Relaxed crystal structures

In4Se5S (I-4m2), relaxed in r2SCAN+rVV10:
{"group": "I-4m2", "cell": {"a": 7.995, "c": 33.639}, "sites": [["In", "8i", 0.2505, 0, 0.8763], ["In", "8i", 0.2782, 0, 0.542], ["In", "8i", 0.2262, 0, 0.2074], ["In", "4e", 0, 0, 0.3296], ["In", "4f", 0, 0.5, 0.9212], ["Se", "8i", 0.2577, 0, 0.6236], ["Se", "8i", 0.2398, 0, 0.125], ["Se", "8i", 0.2458, 0, 0.7961], ["S", "8i", 0.2695, 0, 0.9525], ["Se", "8i", 0.2261, 0, 0.462], ["Se", "8i", 0.2744, 0, 0.2886]]}

In4Se5S (I-4m2), relaxed in r2SCAN:
{"group": "I-4m2", "cell": {"a": 8.042, "c": 33.861}, "sites": [["In", "8i", 0.2505, 0, 0.8764], ["In", "8i", 0.2773, 0, 0.5423], ["In", "8i", 0.2277, 0, 0.2069], ["In", "4e", 0, 0, 0.3297], ["In", "4f", 0, 0.5, 0.9214], ["Se", "8i", 0.2576, 0, 0.6237], ["Se", "8i", 0.2399, 0, 0.1246], ["Se", "8i", 0.2428, 0, 0.7969], ["S", "8i", 0.272, 0, 0.952], ["Se", "8i", 0.2269, 0, 0.4623], ["Se", "8i", 0.2735, 0, 0.2883]]}

Sc4Se5S (F222), relaxed in r2SCAN+rVV10:
{"group": "F222", "cell": {"a": 10.627, "b": 7.687, "c": 22.872}, "sites": [["Sc", "8g", 0, 0, 0.0806], ["Sc", "8g", 0, 0, 0.2511], ["Sc", "8h", 0.25, 0.25, 0.1665], ["Sc", "8h", 0.25, 0.25, -0.0011], ["S", "8f", 0, 0.2311, 0], ["Se", "8i", 0.25, 0.0033, 0.25], ["Se", "16k", -0.0012, 0.2451, 0.1673], ["Se", "16k", 0.253, 0.0039, 0.0816]]}

In4Se5S (I-4m2), relaxed in r2SCAN+rVV10:
{"group": "I-4m2", "cell": {"a": 7.929, "c": 33.763}, "sites": [["In", "8i", 0.2294, 0, 0.8791], ["In", "8i", 0.2198, 0, 0.5361], ["In", "8i", 0.2537, 0, 0.2026], ["In", "4e", 0, 0, 0.3373], ["In", "2a", 0, 0, 0], ["In", "2c", 0, 0.5, 0.25], ["Se", "8i", 0.2711, 0, 0.6203], ["Se", "8i", 0.2493, 0, 0.1246], ["Se", "8i", 0.2369, 0, 0.7952], ["Se", "8i", 0.2756, 0, 0.9582], ["S", "8i", 0.2363, 0, 0.4602], ["Se", "8i", 0.2599, 0, 0.2873]]}

In4Se5S (Imma), relaxed in r2SCAN+rVV10:
{"group": "Imma", "cell": {"a": 7.97, "b": 8.024, "c": 33.607}, "sites": [["In", "4a", 0, 0, 0], ["In", "4d", 0.25, 0.25, 0.75], ["In", "4e", 0, 0.25, 0.2047], ["In", "4e", 0, 0.25, 0.5463], ["In", "8h", 0, -0.0235, 0.3337], ["In", "8i", 0.2214, 0.25, 0.0818], ["Se", "8h", 0, -0.0076, 0.2515], ["Se", "8i", 0.2394, 0.25, -0.0002], ["S", "8h", 0, 0.0199, 0.0766], ["Se", "8i", 0.2538, 0.25, 0.8299], ["Se", "8h", 0, 0.0266, 0.4143], ["Se", "8i", 0.272, 0.25, 0.1624]]}

In4TeSe5 (Imma), relaxed in r2SCAN+rVV10:
{"group": "Imma", "cell": {"a": 8.125, "b": 8.051, "c": 33.968}, "sites": [["In", "4a", 0, 0, 0], ["In", "4d", 0.25, 0.25, 0.75], ["In", "4e", 0, 0.25, 0.2046], ["In", "4e", 0, 0.25, 0.5439], ["In", "8h", 0, -0.0221, 0.3315], ["In", "8i", 0.2377, 0.25, 0.0845], ["Se", "8h", 0, -0.011, 0.2501], ["Se", "8i", 0.2448, 0.25, 0.0028], ["Te", "8h", 0, -0.0134, 0.0839], ["Se", "8i", 0.2593, 0.25, 0.8286], ["Se", "8h", 0, 0.0201, 0.4123], ["Se", "8i", 0.2779, 0.25, 0.1655]]}

In4Se5S (Imm2), relaxed in r2SCAN+rVV10:
{"group": "Imm2", "cell": {"a": 7.956, "b": 23.771, "c": 11.235}, "sites": [["In", "2a", 0, 0, 0], ["In", "4d", 0, 0.1658, 0.7549], ["In", "2b", 0, 0.5, 0.7508], ["In", "4d", 0, 0.0925, 0.3788], ["In", "4d", 0, 0.24, 0.3642], ["In", "4d", 0, 0.4127, 0.3662], ["In", "4c", 0.2745, 0, 0.623], ["In", "8e", 0.2598, 0.3285, 0.6431], ["Se", "4d", 0, 0.0877, 0.1323], ["Se", "4c", 0.2678, 0, 0.8704], ["Se", "4d", 0, 0.2496, 0.1273], ["Se", "4d", 0, 0.4165, 0.1292], ["S", "8e", 0.2651, 0.3346, 0.87], ["Se", "8e", 0.266, 0.17, 0.8905], ["Se", "4d", 0, 0.0758, 0.6213], ["Se", "4d", 0, 0.2534, 0.6158], ["Se", "4c", 0.2268, 0, 0.3813], ["Se", "4d", 0, 0.4088, 0.6177]]}

In4Se5S (Imm2), relaxed in r2SCAN:
{"group": "Imm2", "cell": {"a": 7.939, "b": 23.901, "c": 11.192}, "sites": [["In", "2a", 0, 0, 0], ["In", "4d", 0, 0.1668, 0.7653], ["In", "2b", 0, 0.5, 0.7488], ["In", "4d", 0, 0.0932, 0.3804], ["In", "4d", 0, 0.2433, 0.3614], ["In", "4d", 0, 0.4111, 0.3678], ["In", "4c", 0.2718, 0, 0.6272], ["In", "8e", 0.2595, 0.3276, 0.6337], ["Se", "4d", 0, 0.0887, 0.13], ["Se", "4c", 0.2701, 0, 0.8729], ["Se", "4d", 0, 0.2504, 0.1225], ["Se", "4d", 0, 0.4169, 0.1315], ["Se", "8e", 0.2504, 0.3328, 0.8727], ["S", "8e", 0.2686, 0.1691, 0.8889], ["Se", "4d", 0, 0.0769, 0.627], ["Se", "4d", 0, 0.252, 0.6158], ["Se", "4c", 0.2264, 0, 0.3823], ["Se", "4d", 0, 0.4085, 0.6141]]}
